Relaxed structures from a DFT study of one Cu atom on free-standing graphene with a six-atom hole (one ring) whose 6 rim atoms are replaced by O

They can include metastable forms and reference structures, such as a clean host or a free molecule. Learned potentials proposed many of the starting structures, and made any amorphous part.

A slab (C60CuO6, net moment 1 μB), relaxed in r2SCAN+rVV10:
67
Lattice="14.7285 0 0 -7.3642 12.7552 0 0 0 14" pbc="T T F"
O 12.289 1.404 5.93
O 0.022 2.825 5.924
C 3.654 0.706 5.978
C 6.134 0.708 5.984
C 8.614 0.707 5.99
C 11.09 0.698 5.98
O 2.46 1.416 5.973
C 4.898 1.403 5.981
C 7.374 1.421 5.987
C 9.85 1.4 5.99
C 2.448 2.804 5.98
C 4.911 2.829 5.982
C 7.374 2.829 5.983
C 9.837 2.828 5.988
C 1.233 3.51 5.978
C 3.672 3.533 5.984
C 6.136 3.538 5.982
C 8.612 3.537 5.983
C 11.071 3.531 6.008
C -1.212 4.944 6.007
C 1.245 4.935 5.988
C 3.687 4.952 5.986
C 6.143 4.965 5.982
C 8.608 4.965 5.985
C 11.064 4.951 6.005
C -2.437 5.66 6.004
C 0.015 5.66 5.985
C 2.463 5.659 5.99
C 4.924 5.67 5.984
C 7.376 5.685 5.983
C 9.827 5.669 5.991
C -2.441 7.089 5.989
C 0.013 7.076 5.981
C 2.465 7.09 5.986
C 4.927 7.101 5.984
C 7.376 7.101 5.982
C 9.825 7.101 5.987
C -3.68 7.807 5.986
C -1.221 7.793 5.983
C 1.246 7.793 5.981
C 3.702 7.807 5.984
C 6.147 7.825 5.982
C 8.605 7.824 5.983
C -3.696 9.226 5.982
C -1.229 9.221 5.981
C 1.251 9.22 5.98
C 3.718 9.226 5.981
C 6.164 9.251 5.979
C 8.586 9.251 5.979
C -2.455 9.929 5.981
C 0.011 9.928 5.98
C 2.477 9.927 5.981
O 7.376 9.932 5.976
C -4.922 9.955 5.979
C 4.944 9.954 5.978
O -4.907 11.344 5.975
C 0.01 11.336 5.983
O 4.926 11.344 5.973
C -2.467 11.355 5.981
C 2.486 11.352 5.983
C -1.23 12.049 5.983
C 1.25 12.048 5.985
C 3.73 12.048 5.98
C -3.711 12.052 5.978
C 12.3 2.787 6.078
C -1.181 3.506 6.08
Cu -1.851 3.259 8.076

A slab (C60CuO6, net moment 1 μB), relaxed in r2SCAN+rVV10:
67
Lattice="14.7285 0 0 -7.3642 12.7552 0 0 0 14" pbc="T T F"
Cu 7.371 11.708 6.251
C 3.648 0.709 7.732
C 6.129 0.711 7.724
C 8.611 0.711 7.724
C 11.092 0.709 7.732
O 2.453 1.415 7.74
C 4.893 1.406 7.726
C 7.37 1.424 7.723
C 9.847 1.406 7.726
O 12.288 1.415 7.74
O 0.006 2.828 7.738
C 2.437 2.805 7.732
C 4.904 2.832 7.726
C 7.37 2.831 7.722
C 9.836 2.832 7.726
C 12.303 2.805 7.732
C -1.205 3.509 7.732
C 1.217 3.509 7.732
C 3.663 3.534 7.727
C 6.13 3.54 7.723
C 8.61 3.54 7.723
C 11.077 3.534 7.727
C -1.223 4.935 7.729
C 1.235 4.935 7.729
C 3.679 4.953 7.726
C 6.137 4.968 7.722
C 8.603 4.968 7.722
C 11.061 4.953 7.726
C -2.443 5.659 7.728
C 0.006 5.659 7.73
C 2.455 5.659 7.728
C 4.917 5.671 7.724
C 7.37 5.687 7.72
C 9.822 5.671 7.724
C -2.446 7.09 7.729
C 0.006 7.075 7.73
C 2.458 7.09 7.729
C 4.92 7.102 7.726
C 7.37 7.104 7.719
C 9.82 7.102 7.726
C -3.683 7.809 7.729
C -1.227 7.795 7.73
C 1.239 7.795 7.73
C 3.695 7.808 7.729
C 6.141 7.826 7.723
C 8.599 7.826 7.723
C -3.697 9.227 7.733
C -1.233 9.223 7.73
C 1.245 9.223 7.73
C 3.709 9.227 7.733
C 6.147 9.25 7.727
C 8.593 9.25 7.727
C -2.458 9.931 7.732
C 0.006 9.931 7.729
C 2.47 9.931 7.732
O 7.37 9.945 7.707
C -4.922 9.954 7.736
C 4.934 9.954 7.736
O -4.912 11.345 7.749
C 0.006 11.339 7.727
O 4.923 11.345 7.749
C -2.471 11.357 7.731
C 2.483 11.357 7.731
C -3.713 12.057 7.736
C -1.235 12.052 7.726
C 1.246 12.052 7.726
C 3.725 12.057 7.736

A slab (C60CuO6, net moment 1 μB), relaxed in r2SCAN+rVV10:
67
Lattice="14.7285 0 0 -7.3642 12.7552 0 0 0 14" pbc="T T F"
C 3.648 0.709 6.268
C 6.129 0.711 6.275
C 8.611 0.711 6.275
C 11.092 0.709 6.268
O 2.453 1.415 6.259
C 4.893 1.406 6.273
C 7.37 1.424 6.277
C 9.847 1.406 6.273
O 12.287 1.415 6.259
O 0.006 2.828 6.259
C 2.436 2.805 6.266
C 4.904 2.832 6.274
C 7.37 2.831 6.277
C 9.836 2.832 6.274
C 12.303 2.805 6.266
C -1.205 3.509 6.266
C 1.216 3.509 6.266
C 3.663 3.534 6.271
C 6.13 3.54 6.277
C 8.61 3.54 6.277
C 11.077 3.534 6.271
C -1.223 4.935 6.268
C 1.235 4.935 6.268
C 3.679 4.953 6.272
C 6.136 4.968 6.278
C 8.603 4.968 6.278
C 11.061 4.953 6.272
C -2.443 5.659 6.27
C 0.006 5.659 6.267
C 2.455 5.659 6.27
C 4.917 5.671 6.275
C 7.37 5.687 6.28
C 9.822 5.671 6.275
C -2.446 7.09 6.27
C 0.006 7.075 6.268
C 2.457 7.09 6.269
C 4.92 7.102 6.273
C 7.37 7.104 6.282
C 9.82 7.102 6.274
C -3.683 7.809 6.27
C -1.227 7.795 6.268
C 1.239 7.795 6.268
C 3.695 7.808 6.27
C 6.141 7.826 6.278
C 8.599 7.826 6.278
C -3.697 9.227 6.267
C -1.233 9.223 6.269
C 1.245 9.223 6.269
C 3.708 9.227 6.267
C 6.147 9.25 6.274
C 8.593 9.249 6.274
C -2.458 9.931 6.267
C 0.006 9.931 6.27
C 2.47 9.931 6.267
O 7.37 9.945 6.295
C -4.922 9.954 6.265
C 4.934 9.954 6.265
O -4.912 11.345 6.252
C 0.006 11.339 6.273
O 4.923 11.345 6.252
C -2.471 11.357 6.27
C 2.483 11.357 6.269
C -3.713 12.057 6.265
C -1.235 12.052 6.274
C 1.246 12.052 6.274
C 3.725 12.057 6.265
Cu 7.377 11.707 7.748
